Relaxed structures: amorphous Mo66Ti17Si12N5

A learned potential made each cell by melting and quenching, and DFT then relaxed it at 0 K.

A cell of the glass, with its volume free (Mo65N4Si12Ti17), relaxed in r2SCAN:
98
Lattice="11.4782 0 0 0 11.4782 0 0 0 11.4782" pbc="T T T"
Mo 2.72 7.116 0.091
Mo 11.119 7.22 0.068
Ti 10.121 10.114 0.104
Si 11.357 0.906 0.23
Mo 10.067 4.691 0.162
Mo 9.223 2.324 0.273
Mo 6.784 3.578 0.316
Si 1.334 9.328 0.313
Ti 3.285 3.574 0.427
Mo 7.263 0.358 0.645
Si 1.13 5.118 0.638
Mo 2.408 0.447 0.655
Si 6.481 6.237 1.157
Mo 4.009 9.575 1.181
Mo 4.746 1.407 1.352
Ti 8.835 7.567 1.655
Mo 0.606 2.894 1.79
Mo 8.291 4.834 2.097
Mo 4.301 6.806 2.119
Mo 6.3 8.733 2.102
Mo 9.962 0.82 2.336
Mo 5.4 4.098 2.443
Mo 8.391 10.404 2.358
Mo 11.144 9.313 2.513
Mo 7.436 2.045 2.554
Ti 11.285 6.112 2.601
Ti 2.033 8.199 2.636
Mo 2.642 4.901 2.662
Si 0.916 0.502 2.901
Mo 9.969 3.367 3.093
Ti 3.315 11.246 3.144
Mo 2.918 2.362 3.151
Mo 5.953 11.018 3.207
Mo 6.389 6.344 3.809
Mo 8.87 8.642 4.062
Mo 5.385 1.842 4.265
Mo 9.042 6.114 4.343
Ti 4.33 8.834 4.478
Mo 10.591 11.031 4.547
Ti 7.608 3.675 4.643
Mo 0.219 4.734 4.708
N 2.203 8.344 4.734
Ti 2.484 6.383 4.758
Mo 8.375 1 4.909
Mo 11.46 7.964 4.858
Mo 1.554 10.249 4.88
Mo 4.842 4.436 5.044
Si 2.423 3.805 5.215
Ti 1.362 1.476 5.371
Si 10.397 2.496 5.361
Mo 4.12 0.154 5.65
Mo 6.854 8.075 5.674
Mo 6.494 10.698 5.731
Si 9.827 4.905 6.351
Mo 4.856 6.737 6.419
Mo 9.042 9.927 6.418
Mo 7.323 5.224 6.668
Mo 9.126 7.345 6.755
Mo 6.281 2.363 6.869
Mo 2.479 8.363 6.868
Mo 10.814 0.637 7
Ti 3.6 2.445 7.086
Mo 0.149 6.615 7.132
Mo 2.562 5.344 7.207
Mo 11.441 9.499 7.163
Mo 8.835 2.84 7.346
Mo 0.288 3.643 7.274
Si 7.957 0.482 7.375
Ti 2.511 11.142 7.445
Mo 4.906 9.086 7.623
Mo 5.158 4.609 7.979
Mo 5.253 0.206 8.206
Si 1.285 1.678 8.272
N 1.657 9.664 8.395
Mo 7.241 9.658 8.412
Mo 6.808 6.871 8.616
Ti 9.831 5.188 8.902
Si 9.57 10.815 8.967
Mo 3.689 6.848 9.077
Ti 9.718 8.192 9.148
Mo 10.276 1.859 9.344
Si 3.109 3.876 9.286
N 11.097 6.731 9.275
Mo 7.629 3.832 9.381
Mo 1.146 8.056 9.445
Ti 0.644 11.034 9.637
Mo 7.645 1.045 9.737
Mo 1.078 5.349 9.665
Mo 5.34 2.6 9.763
Mo 3.173 1.249 9.878
Ti 3.225 9.759 9.897
Mo 0.901 2.888 10.553
Mo 5.186 5.331 10.619
Mo 8.134 6.322 10.794
Ti 5.444 8.104 10.793
Mo 5.248 10.955 10.755
Mo 7.714 9.369 10.998
N 9.298 8.086 11.181

A cell of the glass, with its volume free (Mo67N6Si12Ti17), relaxed in r2SCAN:
102
Lattice="11.5685 0 0 0 11.5685 0 0 0 11.5685" pbc="T T T"
Si 4.02 1.25 0.051
Mo 8.218 11.047 0.054
Mo 7.37 5.392 0.177
Mo 8.509 7.863 0.304
Ti 5.498 3.307 0.378
Mo 1.588 1.117 0.502
Mo 10.544 1.103 0.576
Mo 7.776 2.078 0.763
Mo 5.509 7.431 0.934
Ti 3.081 5.276 1.218
Ti 9.936 5.724 1.327
Mo 10.132 10.037 1.31
Mo 0.745 3.604 1.432
Ti 1.158 9.786 1.359
Mo 5.912 0.415 1.586
Mo 0.866 6.881 1.708
Mo 3.842 2.587 2.185
Mo 3.138 8.16 2.151
Mo 7.675 9.317 2.186
Si 5.068 9.718 2.203
Mo 3.035 11.44 2.333
Mo 10.008 3.069 2.374
Mo 5.328 5.295 2.43
Mo 7.712 4.072 2.452
Si 7.581 6.759 2.549
N 1.65 5.106 2.571
Si 0.097 0.508 2.714
Mo 10.164 7.733 2.8
Mo 8.775 0.621 2.932
Mo 6.313 2.22 3.541
Mo 2.057 2.286 3.76
Ti 0.093 5.249 3.768
Ti 2.748 6.202 3.918
Mo 6.864 10.739 3.985
Mo 5.453 7.829 4.058
Ti 10.037 9.952 4.095
Mo 9.115 5.376 4.202
Ti 0.918 8.264 4.211
N 4.724 5.829 4.343
Mo 3.17 9.816 4.296
Mo 11.176 2.618 4.43
Mo 4.181 3.779 4.582
Mo 4.579 0.634 4.709
Mo 1.325 0.056 4.895
Mo 8.037 7.957 4.931
Mo 6.665 5.27 5.06
N 1.027 6.392 5.146
Ti 8.63 2.804 5.319
Si 10.268 0.461 5.55
Mo 10.568 7.044 5.803
Mo 7.624 0.482 5.908
Ti 1.644 4.499 6.014
Mo 5.571 10.04 5.994
Si 10.43 4.449 6.156
Mo 6.042 3.008 6.345
Mo 4.209 6.193 6.286
Mo 3.005 1.812 6.43
Mo 0.371 9.794 6.435
Mo 3.471 8.509 6.484
Mo 8.993 9.754 6.528
Mo 0.032 2.36 6.883
Si 3.111 10.915 6.882
Mo 1.526 7.121 7.005
Si 3.866 3.944 7.107
Ti 6.338 7.882 7.089
Mo 8.23 5.301 7.159
Mo 5.242 0.65 7.516
Si 8.811 7.61 7.784
Mo 0.927 0.201 7.922
Ti 9.85 0.259 8.081
Si 7.465 1.746 8.097
Mo 5.745 5.291 8.095
Ti 0.046 5.26 8.182
Si 1.957 3.031 8.398
Mo 9.532 3.362 8.443
Mo 11.126 8.207 8.406
Mo 7.241 10.655 8.535
Mo 2.742 5.426 8.76
Si 4.304 7.432 8.769
Mo 4.785 9.888 8.826
Ti 2.069 9.41 8.945
Mo 4.65 2.788 9.154
Mo 2.946 0.63 9.408
Mo 6.93 7.128 9.6
Mo 7.176 3.734 9.72
N 10.739 4.402 9.73
Ti 9.224 9.398 9.764
Mo 9.582 6.301 9.938
Mo 0.145 2.255 9.959
Mo 8.9 1.327 10.08
Mo 6.08 0.771 10.257
Mo 0.072 10.901 10.401
Mo 4.808 5.605 10.699
Ti 0.663 5.301 10.834
N 2.715 5.519 10.809
Mo 2.709 3.35 10.883
N 1.528 9.404 10.924
Ti 2.636 7.625 11.064
Mo 11.34 8.047 11.177
Mo 9.69 3.724 11.337
Mo 6.203 9.559 11.253
Mo 3.65 10.333 11.429

A cell of the glass, with its volume free (Mo65N4Si12Ti17), relaxed in r2SCAN:
98
Lattice="11.4622 0 0 0 11.4622 0 0 0 11.4622" pbc="T T T"
Mo 5.69 4.211 0.105
Mo 10.995 3.716 0.323
Ti 2.606 4.441 0.342
Ti 0.095 6.344 0.437
Mo 10.503 1.276 0.746
Si 9.209 5.419 0.885
Mo 0.659 9.096 0.935
Ti 2.462 11.451 1.074
Mo 9.713 10.164 1.159
Ti 7.631 0.114 1.443
Ti 4.65 6.377 1.648
Ti 6.198 8.94 1.73
Mo 3.491 8.991 1.688
Mo 6.273 2.627 2.047
Si 1.922 6.91 2.041
N 6.669 7.025 2.02
Mo 3.559 2.629 2.198
Mo 5.043 0.091 2.328
Mo 9.223 3.241 2.32
Ti 8.697 7.696 2.33
Mo 0.866 2.254 2.502
Mo 7.201 5.072 2.484
Si 0.3 11.255 2.466
Mo 0.041 4.987 2.575
Mo 9.574 0.945 3.39
Mo 2.409 4.504 3.435
Mo 1.539 9.437 3.684
Si 10.123 9.839 3.684
Mo 7.46 10.038 3.657
Mo 11.258 7.465 3.822
Mo 2.848 0.242 3.865
Si 6.964 0.971 3.873
Mo 4.953 4.699 4.014
Mo 9.29 5.809 4.145
Mo 3.34 6.928 4.051
Ti 6.4 7.418 4.05
Mo 4.438 9.205 4.337
Mo 10.941 3.388 4.49
Ti 4.731 2.189 4.569
Ti 7.992 3.066 4.782
Mo 0.159 0.388 5.014
Si 6.998 5.28 5.122
Mo 8.897 8.279 5.254
Mo 0.756 5.611 5.383
Mo 1.731 2.573 5.583
Ti 8.803 11.142 5.664
Si 4.753 11.199 5.732
Mo 1.937 7.966 5.911
Mo 11.117 9.414 6.057
Mo 3.208 4.618 6.208
Mo 6.412 9.27 6.243
Si 9.659 4.787 6.289
Mo 6.647 1.352 6.433
Mo 2.094 10.806 6.372
Mo 10.043 2.06 6.492
Ti 4.966 6.717 6.488
Mo 5.697 3.92 6.771
Mo 7.872 6.606 6.933
Mo 3.739 1.591 6.986
Ti 10.658 7.093 7.231
Mo 0.22 4.105 7.482
Mo 3.807 9.259 7.57
Mo 8.335 3.51 7.933
Mo 8.341 9.549 7.851
Mo 10.707 11.284 7.88
Mo 2.337 6.557 7.994
Mo 1.091 1.547 8.11
N 4.186 7.314 8.226
Mo 8.097 0.931 8.329
Mo 5.775 11.066 8.344
Mo 2.926 3.381 8.649
Mo 1.353 9.202 8.57
Mo 6.009 8.119 8.83
Mo 6.826 5.234 8.929
Ti 5.677 2.578 9.072
Si 8.377 7.429 9.236
Mo 3.046 0.166 9.276
Mo 10.468 2.404 9.443
Mo 10.305 9.309 9.512
Si 0.272 7.143 9.566
Mo 9.694 5.363 9.658
Ti 4.414 5.765 9.696
N 4.942 0.706 9.837
Mo 1.031 4.719 9.763
N 4.18 3.731 10.288
Mo 9.112 0.164 10.353
Mo 0.433 11.208 10.504
Mo 7.416 9.428 10.693
Si 2.608 9.607 10.741
Mo 1.495 2.038 10.912
Ti 8.206 3.299 10.887
Mo 6.701 1.141 10.953
Mo 2.435 7.118 10.98
Si 4.887 8.036 11.131
Mo 4.997 10.606 11.238
Ti 4.114 1.941 11.252
Mo 7.047 6.553 11.413
Mo 9.576 7.848 11.406

A cell of the glass, with its volume free (Mo67N6Si12Ti17), relaxed in r2SCAN:
102
Lattice="11.5793 0 0 0 11.5793 0 0 0 11.5793" pbc="T T T"
Mo 1.548 6.219 0.141
Mo 9.634 8.822 0.133
Mo 4.428 6.302 0.228
Mo 4.83 3.453 0.424
Ti 5.19 9.505 0.363
Si 10.291 1.681 0.596
Mo 9.205 4.154 0.874
Mo 0.723 8.428 0.97
Mo 2.774 10.785 1.011
Mo 2.941 2.149 1.519
Mo 0.491 3.597 1.452
Mo 7.722 2.034 1.574
Mo 7.489 9.607 1.627
Mo 5.244 0.645 1.837
Ti 8.461 6.82 1.919
Mo 3.384 7.979 1.895
Mo 0.672 0.714 2.057
Mo 6.608 4.874 2.126
Mo 2.71 4.916 2.185
Mo 11.053 6.124 2.391
Mo 9.569 11.409 2.44
Mo 5.926 7.579 2.495
N 8.338 3.724 2.65
Mo 10.567 8.993 2.802
Si 1.531 9.662 2.964
N 6.204 1.812 3.164
Mo 10.086 2.633 3.154
Mo 5.181 10.036 3.285
Mo 4.599 3.187 3.377
N 9.57 7.252 3.419
Mo 1.473 7.066 3.545
Mo 7.314 0.157 3.668
Mo 2.948 11.474 3.719
Mo 4.65 5.975 3.922
Mo 1.733 2.265 3.989
Mo 0.275 4.324 3.986
Ti 8.202 8.769 4.034
Ti 7.363 3.043 4.278
N 6.067 4.546 4.271
Mo 0.012 11.43 4.321
Mo 3.408 8.223 4.699
Ti 4.911 1.128 4.911
Si 9.221 1.062 4.99
Mo 2.677 4.962 5.02
Ti 10.446 6.962 5.113
Si 5.997 8.147 5.181
Ti 7.335 5.865 5.304
Mo 0.867 9.13 5.372
Mo 9.49 3.651 5.672
Mo 9.783 10.158 5.729
Si 4.32 10.28 5.75
Mo 6.897 10.601 5.932
Ti 11.423 1.862 6.16
Ti 5.165 4.037 6.244
Mo 2.251 0.235 6.307
Si 2.652 2.721 6.315
Mo 6.935 1.549 6.516
Ti 0.246 4.673 6.561
Mo 1.761 6.96 6.627
Mo 8.32 8.144 6.768
Mo 4.598 6.787 6.89
Si 9.376 5.758 7.2
Mo 10.992 7.923 7.375
Mo 0.124 10.85 7.369
Mo 9.027 1.071 7.514
Mo 4.513 0.295 7.672
Ti 7.615 3.779 7.707
Ti 2.871 9.094 7.666
Mo 5.915 9.094 7.709
Mo 2.737 4.736 7.824
Si 10.158 3.34 8.201
Mo 6.955 6.289 8.228
Mo 0.991 2.659 8.464
Mo 3.413 2.362 8.895
Mo 0.058 5.733 8.966
Ti 9.563 10.096 8.954
Ti 6.828 11.534 9.029
Mo 5.819 2.446 9.058
Mo 4.933 4.885 9.222
Mo 2.682 6.748 9.346
Ti 1.955 11.257 9.293
N 8.822 0.335 9.42
Si 9.305 7.574 9.399
Si 4.445 10.178 9.46
N 11.517 10.609 9.461
Mo 10.863 1.001 9.566
Mo 8.953 5.104 9.698
Mo 5.205 7.726 9.703
Ti 0.341 8.615 9.666
Mo 8.616 2.338 10.184
Si 7.389 9.206 10.264
Mo 11.175 3.691 10.573
Mo 2.473 4.046 10.712
Mo 4.072 0.626 10.788
Mo 2.763 8.833 10.779
Mo 6.915 4.292 10.925
Si 6.382 1.394 11.235
Mo 1.385 1.582 11.193
Mo 10.531 6.396 11.398
Mo 7.146 6.975 11.357
Mo 8.424 11.347 11.425
Ti 11.496 10.781 11.52

A cell of the glass, with its volume free (Mo65N4Si12Ti17), relaxed in r2SCAN:
98
Lattice="11.4481 0 0 0 11.4481 0 0 0 11.4481" pbc="T T T"
Ti 8.988 1.267 0.13
Mo 4.933 5.053 0.226
Mo 4.586 9.836 0.338
Mo 8.785 9.219 0.379
Si 10.39 3.95 0.534
Mo 2.152 5.87 0.462
Ti 11.321 10.533 0.567
Mo 2.974 2.767 0.934
Mo 7.88 4.001 1.114
Mo 0.133 1.684 1.331
Ti 11.277 7.567 1.269
Mo 6.817 0.501 1.357
Si 7.489 7.014 1.595
Mo 2.45 9.018 1.839
Mo 4.811 7.204 1.898
N 10.222 9.376 1.882
Mo 6.678 9.461 1.894
Ti 5.545 2.738 2.008
Mo 4.332 0.145 2.344
Si 1.644 11.431 2.305
Ti 0.67 4.059 2.549
Mo 3.63 4.7 2.47
Mo 9.413 5.423 2.539
Mo 9.231 11.204 2.611
Mo 9.483 2.469 2.676
Si 2.064 6.593 2.863
Mo 6.344 5.247 3.04
Ti 8.992 8.458 3.283
Mo 2.749 2.149 3.41
Si 4.58 9.257 3.399
Mo 0.208 9.505 3.369
Mo 11.228 6.434 3.888
Ti 0.098 1.119 4.089
Mo 7.091 1.222 4.051
Mo 6.544 7.606 4.161
Mo 7.82 3.701 4.324
N 1.111 2.99 4.389
Mo 2.66 10.785 4.393
Mo 4.183 6.703 4.494
Mo 4.833 3.261 4.564
Mo 6.801 10.285 4.585
Ti 2.223 4.683 4.896
Mo 10.773 3.82 4.978
Mo 1.753 7.843 5.042
Mo 9.507 10.711 5.046
Mo 8.878 6.05 5.233
Ti 4.775 0.704 5.648
N 4.146 4.944 5.661
Mo 10.608 8.133 5.664
Mo 9.223 1.865 5.8
Mo 3.896 9.046 5.902
Ti 1.989 1.983 6.024
Ti 6.145 5.19 6.081
Mo 0.811 10.357 6.065
Mo 7.931 8.428 6.318
Si 6.676 2.449 6.411
Mo 0.387 5.76 6.692
Si 5.622 7.564 6.942
Mo 8.661 4.194 7.017
Ti 3.256 6.316 6.953
Mo 7.646 11.439 6.956
Mo 4.155 3.432 7.144
N 3.61 1.437 7.211
Mo 11.094 0.868 7.299
Mo 3.025 10.933 7.338
Mo 10.148 9.721 7.541
Mo 5.802 10.006 7.796
Ti 1.252 8.152 7.873
Mo 11.012 3.298 7.954
Si 1.884 4.095 8
Mo 10 6.794 8.033
Mo 7.556 6.422 8.312
Mo 5.384 1.223 8.448
Mo 8.419 1.833 8.649
Mo 6.41 3.836 8.57
Ti 2.331 1.676 8.846
Mo 3.918 8.569 8.799
Mo 5.099 6.09 8.987
Ti 8.135 8.844 9.075
Mo 1.049 10.66 9.126
Mo 2.575 6.032 9.395
Mo 9.548 11.015 9.619
Si 3.857 10.908 9.672
Mo 9.213 4.064 9.757
Ti 3.895 3.477 10.003
Mo 10.738 8.616 10.004
Mo 11.128 1.525 10.102
Mo 0.068 6.101 10.108
Mo 6.65 10.913 10.238
Mo 1.109 3.605 10.636
Si 7.097 5.304 10.56
Mo 6.704 2.556 10.708
Mo 1.781 8.667 10.756
Mo 6.444 7.863 10.891
Si 3.975 7.394 11.033
Mo 9.176 6.506 11.198
Si 4.751 1.092 11.295
Ti 2.218 0.406 11.39

A cell of the glass, with its volume free (Mo67N6Si12Ti17), relaxed in r2SCAN:
102
Lattice="11.5778 0 0 0 11.5778 0 0 0 11.5778" pbc="T T T"
N 7.622 9.658 0.139
Mo 6.857 5.838 0.218
Mo 9.911 0.986 0.533
Mo 11.431 5.588 0.531
Mo 9.033 4.208 0.657
Mo 2.811 10.811 0.712
Mo 2.87 2.397 1.031
Ti 7.318 11.526 0.994
Si 9.286 6.85 1.103
Mo 0.264 10.147 1.065
Mo 11.533 3.002 1.262
Mo 5.951 3.131 1.508
Mo 6.979 8.179 1.54
N 4 4.148 1.602
Mo 2.277 7.742 1.611
Mo 9.371 9.411 1.619
Mo 2.063 4.984 1.889
Mo 4.582 0.654 2.062
Mo 4.871 5.992 2.223
Mo 4.773 9.07 2.209
Mo 8.377 2.647 2.455
Ti 0.917 0.655 2.62
Mo 7.732 5.555 2.669
Mo 11.53 7.567 2.667
Mo 9.41 0.297 3.05
Mo 10.555 5.062 3.2
Ti 2.446 9.93 3.192
Si 10.654 2.478 3.544
Mo 4.07 3.306 3.489
Mo 9.051 7.635 3.595
Mo 1.499 2.983 3.732
Mo 6.626 1.248 3.844
Ti 7.488 9.936 3.757
Si 3.531 7.581 3.88
Si 5.071 10.791 3.901
Ti 10.919 9.86 4.108
Mo 6.467 4.156 4.185
Mo 1.77 5.659 4.325
Ti 6.176 7.361 4.399
Mo 3.657 1.104 4.731
Si 4.366 5.45 4.698
Mo 8.669 2.568 5.206
Mo 1.48 8.348 5.306
Mo 11.021 0.793 5.384
Ti 1.675 11.103 5.386
Mo 11.369 3.956 5.549
Ti 8.607 5.526 5.518
Mo 10.868 7.095 5.634
Mo 4.278 9.329 5.622
Mo 8.792 11.303 5.662
Si 1.537 2.036 6.068
N 7.138 4.15 6.062
Mo 6.16 11.473 6.052
Mo 8.769 8.747 6.155
Mo 5.807 2.558 6.324
Mo 3.309 3.826 6.369
Mo 3.57 6.97 6.477
N 9.581 3.834 6.566
Mo 5.724 5.467 6.844
Si 11.398 9.647 6.802
Mo 1.337 5.677 6.961
Mo 6.422 8.265 7.097
Mo 3.626 1.079 7.291
Si 7.902 1.248 7.412
Mo 2.461 9.734 7.585
Mo 10.306 2.277 7.715
Mo 10.356 5.317 7.725
Mo 0.989 0.453 7.937
Si 8.152 6.651 7.932
Si 4.963 10.379 7.938
Ti 7.943 3.872 7.968
Mo 9.9 11.2 8.098
Mo 1.09 3.3 8.271
Mo 1.035 7.754 8.376
Mo 7.483 10.34 8.385
Ti 4.394 8.004 8.738
Mo 9.945 8.344 8.669
Mo 5.182 3.456 8.753
Mo 5.974 0.988 8.933
Mo 3.089 5.395 8.886
Mo 6.17 5.86 9.382
Mo 3.064 2.373 9.528
Si 0.292 5.645 9.579
Ti 0.382 10.124 9.62
Ti 3.252 11.173 9.657
Mo 8.546 1.342 9.853
Mo 10.37 3.376 10.124
Ti 9.182 5.899 10.175
Ti 7.381 8.211 10.181
Mo 2.425 8.849 10.583
Mo 7.116 3.395 10.674
Mo 9.307 10.324 10.666
Ti 0.834 1.154 10.785
Mo 1.542 3.95 10.897
N 2.872 0.97 11.094
Si 2.179 6.39 11.068
Mo 11.239 7.918 11.128
Mo 5.46 9.909 11.15
N 11.101 11.258 11.095
Ti 4.976 1.291 11.243
Ti 4.324 4.584 11.228
Mo 4.611 7.473 11.339
